Relaxed surfaces of NaMoAs (P63/m)

Miller indices refer to the conventional cell with roughly a = 10.2 Å, c = 4.5 Å. A slab's termination, or an adsorbate's site, needn't be the most stable one. Unless it was free, the lattice is the bulk crystal's, which may come from another functional.

A (10-10) slab (12 As, 12 Mo and 12 Na atoms), relaxed in r2SCAN+rVV10:
36
Lattice="4.4926 0 0 0 10.3681 0 0 0 32.4172" pbc="T T F"
Na 1.123 3.731 7.524
Na 3.369 8.041 8.292
As 1.123 6.304 8.85
As 3.369 3.279 9.301
Mo 3.369 5.735 10.291
Mo 1.123 4.216 10.53
Na 3.369 0.763 10.662
As 3.369 8.227 11.23
Mo 1.123 6.707 11.481
Mo 3.369 3.657 11.962
As 1.123 2.136 12.171
Na 1.123 9.611 12.658
Mo 3.369 6.151 12.919
Mo 1.123 4.629 13.155
As 1.123 7.107 14.121
As 3.369 4.06 14.586
Na 1.123 2.137 15.063
Na 3.369 6.563 16.029
Na 1.123 8.989 16.388
Na 3.369 3.047 17.354
As 1.123 1.125 17.832
As 3.369 8.445 18.296
Mo 3.369 0.555 19.262
Mo 1.123 9.402 19.499
Na 3.369 5.941 19.76
As 3.369 3.048 20.246
Mo 1.123 1.527 20.455
Mo 3.369 8.845 20.936
As 1.123 7.325 21.187
Na 1.123 4.421 21.755
Mo 3.369 0.968 21.887
Mo 1.123 9.817 22.126
As 1.123 1.906 23.116
As 3.369 9.248 23.567
Na 1.123 7.511 24.126
Na 3.369 1.454 24.893

A (0001) slab (18 As, 18 Mo and 18 Na atoms), relaxed in r2SCAN+rVV10:
54
Lattice="10.3681 0 0 -5.1841 8.9791 0 0 0 26.0514" pbc="T T F"
As -0.975 2.809 7.239
Na 1.504 4.343 7.154
Na -2.175 5.505 7.154
As 3.239 6.73 7.239
Na 0.671 8.11 7.154
As -2.264 8.419 7.239
Mo 8.913 0.29 7.572
Mo 0.979 1.116 7.572
Mo 5.661 7.574 7.572
Na 4.417 0.868 9.466
Na 7.408 3.391 9.466
Na 3.727 4.72 9.466
As 7.349 0.515 9.627
As 1.955 2.358 9.627
As 6.248 6.107 9.627
Mo -0.529 1.503 9.672
Mo 4.147 7.769 9.672
Mo -3.618 8.686 9.672
Mo 8.856 0.261 11.901
Mo 0.982 1.179 11.901
As -1.11 2.874 11.916
Na 1.398 4.299 11.861
Na -2.16 5.619 11.861
As 3.251 6.581 11.916
Mo 5.714 7.539 11.901
Na 0.762 8.04 11.861
As -2.14 8.504 11.916
As 7.324 0.475 14.136
As 1.934 2.398 14.136
As 6.294 6.105 14.136
Na 4.422 0.939 14.19
Mo -0.53 1.44 14.15
Na 7.344 3.36 14.19
Na 3.786 4.68 14.19
Mo 4.202 7.8 14.15
Mo -3.672 8.718 14.15
Mo 8.802 0.293 16.38
Mo 1.037 1.21 16.38
As -1.064 2.872 16.425
As 3.229 6.621 16.425
Mo 5.713 7.476 16.38
As -2.164 8.465 16.425
Na 1.457 4.259 16.585
Na -2.224 5.588 16.585
Na 0.767 8.111 16.585
Mo -0.477 1.405 18.479
Mo 4.205 7.864 18.479
Mo -3.729 8.689 18.479
As 7.448 0.56 18.812
As 1.945 2.249 18.812
As 6.159 6.17 18.812
Na 4.513 0.869 18.898
Na 7.359 3.474 18.898
Na 3.68 4.636 18.898

A (21-30) slab (24 As, 24 Mo and 24 Na atoms), relaxed in r2SCAN+rVV10:
72
Lattice="4.4926 0 0 0 27.4315 0 0 0 33.3221" pbc="T T F"
Na 1.123 19.216 7.448
Na 3.369 14.843 8.105
As 3.369 17.707 8.493
As 1.123 14.999 9.932
Mo 1.123 17.643 10.047
As 1.123 20.322 10.12
Na 1.123 9.418 10.838
Mo 3.369 16.298 10.778
Mo 3.369 18.956 10.846
Na 3.369 22.007 10.821
Na 3.369 5.092 11.518
As 3.369 7.958 11.933
Na 1.123 13.094 12.058
Mo 1.123 16.249 12.316
Mo 1.123 18.919 12.384
As 3.369 14.886 13.02
Mo 3.369 17.563 13.116
As 3.369 20.24 13.177
As 1.123 5.248 13.343
Mo 1.123 7.893 13.48
As 1.123 10.555 13.554
Na 1.123 27.081 14.146
Mo 3.369 6.532 14.202
Mo 3.369 9.199 14.289
Na 3.369 12.324 14.451
Na 3.369 22.817 14.627
As 1.123 17.51 14.653
Na 1.123 20.362 15.159
As 3.369 25.616 15.238
Na 1.123 3.324 15.449
Mo 1.123 6.472 15.736
Na 3.369 15.849 15.737
Mo 1.123 9.15 15.827
As 3.369 5.112 16.455
Mo 3.369 7.782 16.543
As 3.369 10.435 16.658
As 1.123 22.874 16.664
Mo 1.123 25.528 16.779
As 1.123 0.766 16.867
Mo 3.369 24.16 17.495
Na 1.123 17.46 17.585
Mo 3.369 26.837 17.586
Na 3.369 2.554 17.873
As 1.123 7.694 18.084
Na 3.369 12.947 18.163
Na 1.123 10.493 18.695
As 3.369 15.8 18.669
Na 1.123 20.986 18.871
Mo 1.123 24.111 19.033
Mo 1.123 26.777 19.121
Na 3.369 6.229 19.176
As 3.369 22.755 19.768
Mo 3.369 25.417 19.842
As 3.369 0.631 19.979
As 1.123 13.069 20.145
Mo 1.123 15.746 20.206
As 1.123 18.424 20.302
Mo 3.369 14.391 20.938
Mo 3.369 17.06 21.006
Na 3.369 20.216 21.264
As 1.123 25.351 21.389
Na 1.123 0.786 21.804
Na 1.123 11.303 22.501
Mo 1.123 14.354 22.476
Mo 1.123 17.011 22.544
Na 3.369 23.892 22.484
As 3.369 12.988 23.202
Mo 3.369 15.667 23.275
As 3.369 18.31 23.39
As 1.123 15.602 24.829
Na 1.123 18.466 25.217
Na 3.369 14.093 25.875

A (11-20) slab (12 As, 12 Mo and 12 Na atoms), relaxed in r2SCAN+rVV10:
36
Lattice="4.4926 0 0 0 17.9581 0 0 0 28.847" pbc="T T F"
Na 1.123 9.816 7.522
As 3.369 8.519 8.825
Na 3.369 5.63 8.964
As 1.123 11.39 9.947
Na 3.369 13.172 10.335
Mo 1.123 8.741 10.363
As 1.123 6.12 10.729
Mo 3.369 10.175 10.911
Mo 3.369 7.549 11.327
Mo 1.123 10.424 12.427
Na 1.123 0.781 12.576
Mo 1.123 7.78 12.846
As 3.369 11.857 12.974
Na 1.123 4.635 13.161
Mo 3.369 9.218 13.391
As 3.369 6.584 13.811
Na 3.369 14.637 13.89
As 3.369 17.508 13.926
As 1.123 9.429 14.921
As 1.123 2.395 15.036
Na 1.123 12.3 14.957
Mo 1.123 17.719 15.456
Na 3.369 4.344 15.686
As 1.123 15.08 15.873
Mo 3.369 1.199 16.001
Na 3.369 8.198 16.271
Mo 3.369 16.513 16.42
Mo 1.123 1.431 17.52
Mo 1.123 16.762 17.936
As 3.369 2.859 18.118
Mo 3.369 0.238 18.484
Na 1.123 13.766 18.512
As 3.369 15.547 18.9
Na 1.123 3.349 19.883
As 1.123 0.46 20.022
Na 3.369 17.121 21.325

A (10-11) slab (30 As, 30 Mo and 30 Na atoms), relaxed in r2SCAN+rVV10:
90
Lattice="10.3681 0 0 5.1841 10.0403 0 0 0 35.897" pbc="T T F"
As 12.262 5.159 7.712
Na 7.132 6.599 7.988
Na 4.469 3.972 8.185
Mo 9.856 4.704 8.464
As 7.396 3.832 8.556
Na 12.045 7.945 8.688
Mo 11.791 3.173 9.25
Mo 9.32 2.47 9.643
As 9.407 6.984 9.603
As 0.895 0.783 10.032
Mo 11.394 5.466 10.416
Mo 8.781 4.717 10.835
Na 5.906 3.61 11.126
Na 7.478 8.507 11.137
As 2.987 3.902 11.165
Na 14.384 9.688 11.553
Mo 10.84 3.082 11.668
As 12.31 7.59 11.827
As 8.325 2.39 12.058
Na 2.878 1.318 12.342
Mo 9.839 6.754 12.279
Na 4.41 6.236 12.445
As 7.32 5.964 12.71
Na 6.419 0.337 12.978
Mo 11.867 5.233 13.067
Mo 9.366 4.441 13.492
As 9.207 9.03 13.629
As 11.441 2.921 14.275
Mo 11.326 7.569 14.397
Mo 8.839 6.729 14.841
Na 8.937 1.684 14.93
As 13.402 6.1 15.132
Na 2.133 0.458 15.449
Na 5.935 5.678 15.355
Mo 10.903 5.235 15.603
As 12.266 9.679 15.833
As 8.423 4.384 16.042
Mo 9.803 8.807 16.297
Na 3.036 3.527 16.437
Na 4.411 8.387 16.505
As 7.32 7.93 16.754
Na 6.533 2.364 17.03
Mo 11.884 7.326 17.047
Mo 9.405 6.467 17.499
As 4.049 1.054 17.655
As 11.503 4.987 18.242
Mo 11.332 9.615 18.398
Mo 8.852 8.756 18.85
Na 9.019 3.677 18.867
As 13.416 8.152 19.143
Na 5.957 7.695 19.392
Na 2.148 2.514 19.46
Mo 10.933 7.275 19.6
As 7.129 1.658 19.855
As 8.47 6.403 20.064
Mo 4.65 0.807 20.294
Na 3.051 5.584 20.448
Na 9.618 0.364 20.542
As 7.335 9.982 20.765
Na 6.615 4.358 20.967
Mo 11.897 9.353 21.056
Mo 9.411 8.513 21.5
As 4.111 3.12 21.622
As 11.529 7.052 22.269
Mo 6.186 1.6 22.405
Mo 3.685 0.809 22.83
Na 9.133 5.704 22.919
As 8.232 0.077 23.187
Na 5.958 9.846 23.452
Na 12.674 4.724 23.555
Mo 10.897 9.327 23.618
As 7.228 3.652 23.839
As 8.426 8.492 24.07
Mo 4.713 2.96 24.229
Na 6.353 6.394 24.344
As 2.197 2.14 24.732
Na 9.647 2.431 24.771
Na 13.258 7.575 24.76
Mo 6.772 1.324 25.062
Mo 4.158 0.576 25.481
As 4.289 5.259 25.865
Mo 6.232 3.572 26.254
As 11.329 9.098 26.294
Mo 3.761 2.868 26.647
Na 8.691 8.137 27.209
As 8.157 2.21 27.341
Mo 5.696 1.338 27.433
Na 11.083 2.07 27.712
Na 13.604 9.483 27.909
As 3.29 0.883 28.185

A (30-31) slab (30 As, 30 Mo and 30 Na atoms), relaxed in r2SCAN+rVV10 with the first 58 atoms held:
90
Lattice="10.3681 0 0 5.1841 16.1948 0 0 0 31.6033" pbc="T T F"
As 13.411 15.638 11.821
Na 9.606 2.097 11.889
Na 5.947 15.358 12.242
As 2.141 1.817 12.31
Na 12.51 7.16 12.392
As 11.496 12.433 12.58
Mo 10.924 15.095 12.635
Na 6.563 9.562 12.838
Mo 6.703 1.434 12.884
Mo 6.147 4.098 12.936
As 7.099 6.638 13.175
As 8.453 14.555 13.447
Mo 4.221 0.9 13.685
Mo 3.665 3.564 13.738
Na 8.989 11.632 13.783
Mo 4.628 6.098 13.986
As 4.056 8.76 14.042
Na 13.41 14.033 14.23
As 8.227 3.182 14.312
Na 9.606 5.836 14.38
Na 11.131 2.902 14.732
As 2.141 5.556 14.8
Na 12.51 10.899 14.883
Mo 5.74 2.639 15.126
As 11.496 16.172 15.07
Na 6.563 13.301 15.329
Mo 6.703 5.173 15.375
Mo 6.147 7.837 15.427
As 7.099 10.377 15.666
As 3.269 2.099 15.937
Mo 4.221 4.639 16.176
Mo 3.665 7.303 16.229
Na 8.989 15.37 16.274
Mo 4.628 9.837 16.477
As 4.056 12.499 16.533
Na 8.226 1.577 16.721
As 8.227 6.921 16.803
Na 9.606 9.575 16.871
Na 11.131 6.641 17.223
As 12.509 9.294 17.291
Na 12.51 14.638 17.373
As 6.312 3.716 17.561
Mo 5.74 6.378 17.617
Na 1.379 0.845 17.82
Mo 6.703 8.912 17.865
Mo 6.147 11.576 17.918
As 7.099 14.116 18.157
As 3.269 5.838 18.428
Mo 4.221 8.378 18.667
Mo 3.665 11.042 18.72
Na 3.805 2.914 18.765
As 9.241 0.043 19.024
Mo 4.628 13.576 18.968
Na 8.226 5.316 19.212
As 8.227 10.66 19.294
Na 9.606 13.313 19.362
Na 11.131 10.379 19.714
As 12.509 13.033 19.782
Na 6.765 1.671 7.79
Na 7.161 16.119 7.859
As 12.278 14.995 8.197
As 4.128 1.271 9.04
Mo 9.885 14.9 9.139
Na 14.86 14.294 9.402
As 7.43 14.102 9.75
Na 2.332 3.458 9.868
Mo 6.208 0.381 10.419
Na 6.609 5.781 10.43
Mo 11.852 13.996 10.522
As 7.092 2.9 10.654
Mo 8.791 16.038 11.219
Mo 9.441 13.512 11.257
Mo 4.641 2.35 11.504
As 4.042 5.025 11.555
As 6.326 7.451 20.048
Mo 5.727 10.126 20.099
Mo 6.111 15.159 20.346
Mo 6.761 12.633 20.384
As 3.276 9.576 20.949
Mo 14.068 14.675 21.082
Na 3.759 6.695 21.174
Mo 4.16 12.096 21.185
Na 8.036 9.019 21.735
As 8.123 14.569 21.853
Na 11.061 14.377 22.201
Mo 5.667 13.771 22.464
As 6.24 11.206 22.564
As 13.642 13.676 23.407
Na 8.392 12.552 23.744
Na 3.604 10.805 23.814

A (20-21) slab (24 As, 24 Mo and 24 Na atoms), relaxed in r2SCAN+rVV10 with the first 44 atoms held:
72
Lattice="10.3681 0 0 5.1841 12.7026 0 0 0 30.6728" pbc="T T F"
As 13.411 10.006 11.689
As 11.496 6.715 11.804
Mo 4.628 0.227 11.941
Na 5.947 9.649 12.046
Na 14.79 12.595 12.276
Mo 10.924 9.315 12.381
As 4.056 2.827 12.518
As 7.325 12.238 12.633
Na 8.989 5.693 12.827
As 8.453 8.626 13.07
Mo 11.887 11.751 13.121
Mo 6.147 1.65 13.695
Na 13.41 7.96 13.736
Na 2.142 4.759 13.761
Mo 9.405 11.07 13.802
Mo 3.665 0.969 14.376
As 7.099 4.094 14.427
Na 6.563 7.027 14.67
As 8.227 0.482 14.864
As 11.496 9.893 14.98
Mo 4.628 3.405 15.117
Na 0.763 0.125 15.221
Na 9.606 3.071 15.451
Mo 10.924 12.493 15.556
As 4.056 6.004 15.693
As 2.141 2.713 15.809
Na 8.989 8.871 16.003
As 8.453 11.804 16.246
Mo 6.703 2.226 16.297
Mo 6.147 4.828 16.871
Na 12.51 7.937 16.937
Na 13.41 11.138 16.911
Mo 4.221 1.545 16.978
Mo 3.665 4.147 17.552
As 7.099 7.272 17.603
Na 6.563 10.205 17.846
As 8.227 3.659 18.04
As 6.312 0.369 18.155
Mo 4.628 6.583 18.292
Na 11.131 3.302 18.397
Na 9.606 6.248 18.627
Mo 5.74 2.968 18.732
As 4.056 9.182 18.869
As 12.509 5.891 18.984
Na 7.168 11.263 7.873
As 12.27 10.092 8.009
Na 6.755 0.294 8.164
Mo 9.88 9.82 8.915
Na 4.488 9.187 9.05
As 9.299 12.352 9.329
As 7.426 8.916 9.357
Mo 11.851 8.656 10.091
Mo 11.386 11.207 10.5
Na 2.316 1.719 10.56
Mo 9.44 8.036 10.716
As 7.084 0.927 11.226
Mo 8.788 10.517 11.18
Na 6.437 3.801 11.407
Na 9.115 12.096 19.265
As 3.284 2.268 19.447
Mo 6.764 5.381 19.493
Mo 6.112 7.862 19.957
Na 8.052 1.476 20.113
Mo 4.166 4.691 20.173
Mo 3.701 7.242 20.582
As 6.253 3.546 21.343
As 8.126 6.982 21.316
Na 11.064 6.711 21.623
Mo 5.672 6.077 21.758
Na 3.613 2.901 22.509
As 3.282 5.806 22.664
Na 8.384 4.634 22.8

A (11-21) slab (24 As, 24 Mo and 24 Na atoms), relaxed in r2SCAN+rVV10 with the first 48 atoms held:
72
Lattice="11.2996 0 0 -2.9705 10.9022 0 0 0 32.4941" pbc="T T F"
Mo 4.52 3.555 11.639
As 0.475 1.371 12.298
Na 9.475 3.129 12.298
As 2.984 7.872 12.446
As 0.334 5.152 12.742
Mo 4.903 6.03 12.706
Mo 2.242 3.322 12.998
As 6.811 4.2 12.962
As 4.16 1.48 13.258
Na 8.969 6.223 13.406
As 6.669 7.981 13.405
Mo 2.625 5.797 14.065
Na 7.071 10.836 14.2
Mo 4.529 3.955 14.331
Na 2.121 9.874 14.495
Na 6.81 1.816 14.604
Mo 4.402 7.735 14.768
Na 1.86 0.854 14.899
Mo 6.306 5.893 15.034
As 2.262 3.709 15.694
Na -0.038 5.467 15.693
As 4.771 10.21 15.841
As 2.12 7.49 16.137
Mo 6.689 8.368 16.101
Mo 4.028 5.66 16.393
As 8.597 6.538 16.357
As 5.947 3.818 16.653
Na -0.544 8.561 16.801
As 8.456 10.319 16.801
Mo 4.411 8.135 17.46
Na 0.528 2.272 17.595
Mo 6.315 6.293 17.727
Na 6.877 1.31 17.89
Na 8.596 4.154 17.999
Mo 6.188 10.073 18.163
Na 3.646 3.192 18.294
Mo 8.092 8.231 18.429
As 4.048 6.047 19.089
Na 1.748 7.805 19.088
As 9.527 1.646 19.237
As 3.906 9.828 19.532
Mo -2.825 10.706 19.496
Mo 5.815 7.998 19.788
As -0.916 8.876 19.752
As 7.733 6.156 20.048
As 1.913 1.754 20.196
Na 1.242 10.899 20.196
Mo 6.197 10.473 20.855
Na 3.114 6.816 8.069
As 1.062 5.249 8.958
As 4.652 1.686 9.355
Na 6.831 3.602 9.541
Mo 3.133 3.738 9.46
As 4.849 5.635 9.994
Mo 0.941 3.51 10.797
Na 0.317 7.443 10.814
Na 5.605 8.372 10.833
Mo 2.761 1.703 11.071
Mo 2.582 5.46 11.341
Na 2.574 10.695 11.288
Na 8.143 3.333 21.206
Mo 8.136 8.568 21.153
Mo -0.373 1.423 21.423
Na 5.113 5.656 21.661
Na -0.899 6.585 21.681
Mo -1.523 10.518 21.697
As 5.868 8.392 22.5
Mo 7.584 10.29 23.034
Na 3.886 10.426 22.953
As 9.036 1.439 23.139
As -1.644 8.779 23.536
Na 7.603 7.212 24.425

A (11-21) slab (36 As, 36 Mo and 36 Na atoms), relaxed in r2SCAN+rVV10 with the first 48 atoms held:
108
Lattice="11.2996 0 0 -2.9705 10.9022 0 0 0 39.2843" pbc="T T F"
Mo 6.306 5.893 15.034
As 2.262 3.709 15.694
Na -0.038 5.467 15.693
As 4.771 10.21 15.841
As 2.12 7.49 16.137
Mo 6.689 8.368 16.101
Mo 4.028 5.66 16.393
As 8.597 6.538 16.357
As 5.947 3.818 16.653
Na -0.544 8.561 16.801
As 8.456 10.319 16.801
Mo 4.411 8.135 17.46
Na 0.528 2.272 17.595
Mo 6.315 6.293 17.727
Na 6.877 1.31 17.89
Na 8.596 4.154 17.999
Mo 6.188 10.073 18.163
Na 3.646 3.192 18.294
Mo 8.092 8.231 18.429
As 4.048 6.047 19.089
Na 1.748 7.805 19.088
As 9.527 1.646 19.237
As 3.906 9.828 19.532
Mo -2.825 10.706 19.496
Mo 5.815 7.998 19.788
As -0.916 8.876 19.752
As 7.733 6.156 20.048
As 1.913 1.754 20.196
Na 1.242 10.899 20.196
Mo 6.197 10.473 20.855
Na 2.314 4.61 20.99
Mo 8.102 8.631 21.122
Na 8.664 3.648 21.285
Na -0.917 6.492 21.394
Mo -0.355 1.509 21.558
Na 5.433 5.53 21.689
Mo -1.421 10.569 21.824
As 5.834 8.385 22.484
Na 3.534 10.143 22.483
As 0.014 3.984 22.632
As 8.663 1.264 22.927
Mo 1.932 2.142 22.891
As 3.84 0.312 23.148
Mo 7.601 10.336 23.183
As -1.781 8.494 23.443
Na 5.999 2.335 23.591
As 3.699 4.092 23.591
Mo -0.346 1.908 24.25
Na 3.272 6.664 7.99
As 1.132 5.243 8.932
As 4.674 1.643 9.461
Mo 3.142 3.691 9.498
Na 6.99 3.464 9.799
As 4.926 5.527 10.016
Na 0.467 7.517 10.695
Mo 0.921 3.54 10.805
Na 5.658 8.293 10.783
Mo 2.718 1.696 11.125
Mo 2.63 5.432 11.341
Na 2.652 10.737 11.388
Mo 4.533 3.471 11.674
As 0.354 1.371 12.117
As 3.069 7.9 12.366
As 0.359 5.266 12.69
Mo 4.918 5.993 12.705
Na 9.618 3.203 12.86
As 6.821 4.158 12.946
Mo 2.161 3.334 13.068
As 4.073 1.468 13.331
Na 8.98 6.399 13.317
As 6.649 7.95 13.41
Mo 2.641 5.82 14.048
Na 7.098 10.683 13.982
Mo 4.519 3.956 14.343
Na 2.057 9.809 14.483
Na 6.783 1.807 14.649
Na 1.679 0.807 14.779
Mo 4.409 7.734 14.768
Mo 1.552 0.067 24.517
Na 4.281 6.994 24.505
Na -0.822 5.994 24.635
Na 0.933 8.894 24.801
Mo 1.441 3.846 24.942
Mo 3.32 1.982 25.236
Na 7.191 8.021 25.302
As 7.64 10.754 25.874
Na 8.281 1.403 25.967
As 1.887 6.334 25.953
Mo 3.8 4.468 26.217
As -0.86 3.644 26.338
Na 7.642 4.599 26.425
Mo 1.042 1.808 26.579
As 5.602 2.536 26.594
As -0.079 10.804 26.918
As 5.607 6.431 27.167
Mo 1.428 4.33 27.61
Mo 3.33 2.369 27.943
Na 0.338 7.967 27.896
Mo 3.242 6.106 28.159
Mo 5.04 4.261 28.48
Na -2.668 10.411 28.501
Na 5.494 0.284 28.59
As 1.034 2.274 29.268
Na -1.029 4.338 29.485
Mo 2.818 4.111 29.787
As 1.287 6.158 29.823
As 4.828 2.559 30.353
Na 2.688 1.138 31.294
